Relaxed surfaces of MgSiAs2 (I-42d)

Miller indices refer to the conventional cell with roughly a = 5.9 Å, c = 10.7 Å. A slab's termination, or an adsorbate's site, needn't be the most stable one. Unless it was free, the lattice is the bulk crystal's, which may come from another functional.

A (110) slab with CO added as an adsorbate (12 As, 1 C, 6 Mg, 1 O and 6 Si atoms), relaxed in r2SCAN with the first 12 atoms held:
26
Lattice="6.7876 0 0 -1.6291 6.5892 0 0 0 25.0872" pbc="T T F"
As -0.714 5.688 5.61
As 3.686 2.748 6.089
Mg 3.189 0.131 6.416
Si 5.81 3.676 6.524
As 0.395 2.462 7.941
Mg -1.57 6.433 8.018
Si 2.638 3.227 8.14
As 2.785 5.571 8.388
As 3.593 2.284 10.101
Mg -0.746 3.201 10.235
As -0.441 5.823 10.33
Si 1.812 6.523 10.309
As 2.956 5.818 12.251
Si -1.578 6.517 12.284
Mg 2.639 3.2 12.35
As 0.192 2.279 12.486
As -0.596 5.575 14.202
Si -0.762 3.231 14.438
As 3.78 2.473 14.647
Mg 1.852 6.443 14.558
Si 2.402 3.681 16.065
Mg 6.708 0.042 16.297
As 0.285 2.733 16.484
As 2.686 5.692 16.971
C -0.67 5.852 18.204
O -0.439 5.552 19.265

A (110) slab with CO added as an adsorbate (12 As, 1 C, 6 Mg, 1 O and 6 Si atoms), relaxed in r2SCAN with the first 12 atoms held:
26
Lattice="6.7876 0 0 -1.6291 6.5892 0 0 0 25.0872" pbc="T T F"
As -0.714 5.688 5.61
As 3.686 2.748 6.089
Mg 3.189 0.131 6.416
Si 5.81 3.676 6.524
As 0.395 2.462 7.941
Mg -1.57 6.433 8.018
Si 2.638 3.227 8.14
As 2.785 5.571 8.388
As 3.593 2.284 10.101
Mg -0.746 3.201 10.235
As -0.441 5.823 10.33
Si 1.812 6.523 10.309
Mg 2.624 3.22 12.328
As 2.945 5.828 12.26
Si -1.581 6.505 12.287
As 0.187 2.269 12.494
As -0.598 5.556 14.213
Si -0.773 3.209 14.451
As 3.764 2.469 14.583
Mg 1.837 6.446 14.586
Mg 6.53 0.065 16.17
Si 2.432 3.548 16.208
As 0.227 2.684 16.514
As 2.626 5.691 16.969
C 3.187 2.723 17.751
O 3.665 2.367 18.717

A (110) slab with CO added as an adsorbate (12 As, 1 C, 6 Mg, 1 O and 6 Si atoms), relaxed in r2SCAN with the first 12 atoms held:
26
Lattice="6.7876 0 0 -1.6291 6.5892 0 0 0 25.0872" pbc="T T F"
As -0.714 5.688 5.61
As 3.686 2.748 6.089
Mg 3.189 0.131 6.416
Si 5.81 3.676 6.524
As 0.395 2.462 7.941
Mg -1.57 6.433 8.018
Si 2.638 3.227 8.14
As 2.785 5.571 8.388
As 3.593 2.284 10.101
Mg -0.746 3.201 10.235
As -0.441 5.823 10.33
Si 1.812 6.523 10.309
As 2.957 5.815 12.247
Mg 2.643 3.198 12.347
Si -1.58 6.52 12.287
As 0.196 2.282 12.482
As -0.617 5.582 14.221
Si -0.759 3.236 14.434
Mg 1.837 6.432 14.545
As 3.79 2.458 14.632
Si 2.412 3.664 16.043
Mg 6.659 0.07 16.308
As 0.299 2.721 16.469
As 2.68 5.674 16.943
O -0.692 5.988 18.092
C 0.049 5.308 18.638

A (110) slab with O added as an adsorbate (8 As, 4 Mg, 1 O and 4 Si atoms), relaxed in r2SCAN with the first 8 atoms held:
17
Lattice="6.7876 0 0 -1.6291 6.5892 0 0 0 20.9031" pbc="T T F"
As -0.679 5.626 5.627
As 3.707 2.724 6.039
Mg 3.21 0.115 6.402
Si 5.831 3.615 6.543
As 0.416 2.425 7.994
Mg -1.519 6.363 8.041
Si 2.661 3.217 8.086
As 2.804 5.564 8.37
As 3.526 2.275 10.077
Mg 5.969 3.153 10.212
As -0.353 5.722 10.421
Si 1.89 6.491 10.355
O -0.26 1.925 11.579
Si -0.045 0.298 11.97
Mg 2.553 3.355 12.221
As 2.946 6.021 12.419
As 0.575 2.005 13.416

A (110) slab with O added as an adsorbate (8 As, 4 Mg, 1 O and 4 Si atoms), relaxed in r2SCAN with the first 8 atoms held:
17
Lattice="6.7876 0 0 -1.6291 6.5892 0 0 0 20.9031" pbc="T T F"
As -0.679 5.626 5.627
As 3.707 2.724 6.039
Mg 3.21 0.115 6.402
Si 5.831 3.615 6.543
As 0.416 2.425 7.994
Mg -1.519 6.363 8.041
Si 2.661 3.217 8.086
As 2.804 5.564 8.37
As 3.568 2.258 10.044
Si 1.855 6.503 10.302
Mg -0.69 3.041 10.406
As -0.355 5.681 10.371
Si 6.688 0.314 11.767
Mg 3.762 3.636 12.238
As 2.939 6.143 12.369
O 5.577 3.096 12.478
As 0.426 2.339 12.687

A (110) slab with O added as an adsorbate (8 As, 4 Mg, 1 O and 4 Si atoms), relaxed in r2SCAN with the first 8 atoms held:
17
Lattice="6.7876 0 0 -1.6291 6.5892 0 0 0 20.9031" pbc="T T F"
As -0.679 5.626 5.627
As 3.707 2.724 6.039
Mg 3.21 0.115 6.402
Si 5.831 3.615 6.543
As 0.416 2.425 7.994
Mg -1.519 6.363 8.041
Si 2.661 3.217 8.086
As 2.804 5.564 8.37
As 3.63 2.333 10.066
Si 1.822 6.562 10.217
Mg -0.629 3.127 10.399
As -0.438 5.796 10.418
Si 6.616 0.45 11.851
As 2.84 6.019 12.327
Mg 2.618 2.118 12.501
As 0.097 2.398 12.871
O 3.696 0.731 13.192

A (110) slab with S added as an adsorbate (8 As, 4 Mg, 1 S and 4 Si atoms), relaxed in r2SCAN with the first 8 atoms held:
17
Lattice="6.7876 0 0 -1.6291 6.5892 0 0 0 20.9031" pbc="T T F"
As -0.679 5.626 5.627
As 3.707 2.724 6.039
Mg 3.21 0.115 6.402
Si 5.831 3.615 6.543
As 0.416 2.425 7.994
Mg -1.519 6.363 8.041
Si 2.661 3.217 8.086
As 2.804 5.564 8.37
As 3.607 2.246 10.037
As -0.392 5.693 10.349
Si 1.841 6.496 10.31
Mg -0.675 3.065 10.392
Si 6.615 0.173 11.851
Mg 3.281 3.406 12.327
As 2.842 6.052 12.393
As 0.519 2.203 12.628
S 5.522 3.323 13.366

A (110) slab with S added as an adsorbate (8 As, 4 Mg, 1 S and 4 Si atoms), relaxed in r2SCAN with the first 8 atoms held:
17
Lattice="6.7876 0 0 -1.6291 6.5892 0 0 0 20.9031" pbc="T T F"
As -0.679 5.626 5.627
As 3.707 2.724 6.039
Mg 3.21 0.115 6.402
Si 5.831 3.615 6.543
As 0.416 2.425 7.994
Mg -1.519 6.363 8.041
Si 2.661 3.217 8.086
As 2.804 5.564 8.37
As 3.576 2.279 10.072
Mg -0.712 3.03 10.301
Si 1.82 6.509 10.324
As -0.427 5.723 10.366
Si 6.662 0.209 12.008
Mg 2.334 3.518 11.998
As 2.83 6.086 12.399
As 0.009 2.554 12.841
S 0.912 0.625 13.783

A (110) slab (8 As, 4 Mg and 4 Si atoms), relaxed in r2SCAN with the first 8 atoms held:
16
Lattice="6.7876 0 0 -1.6291 6.5892 0 0 0 20.9031" pbc="T T F"
As -0.679 5.626 5.627
As 3.707 2.724 6.039
Mg 3.21 0.115 6.402
Si 5.831 3.615 6.543
As 0.416 2.425 7.994
Mg -1.519 6.363 8.041
Si 2.661 3.217 8.086
As 2.804 5.564 8.37
As 3.622 2.269 10.032
Si 1.846 6.513 10.315
Mg -0.698 3.071 10.361
As -0.399 5.722 10.41
Si 6.643 0.321 11.863
Mg 2.393 3.404 12
As 2.89 6.015 12.362
As 0.131 2.332 12.779
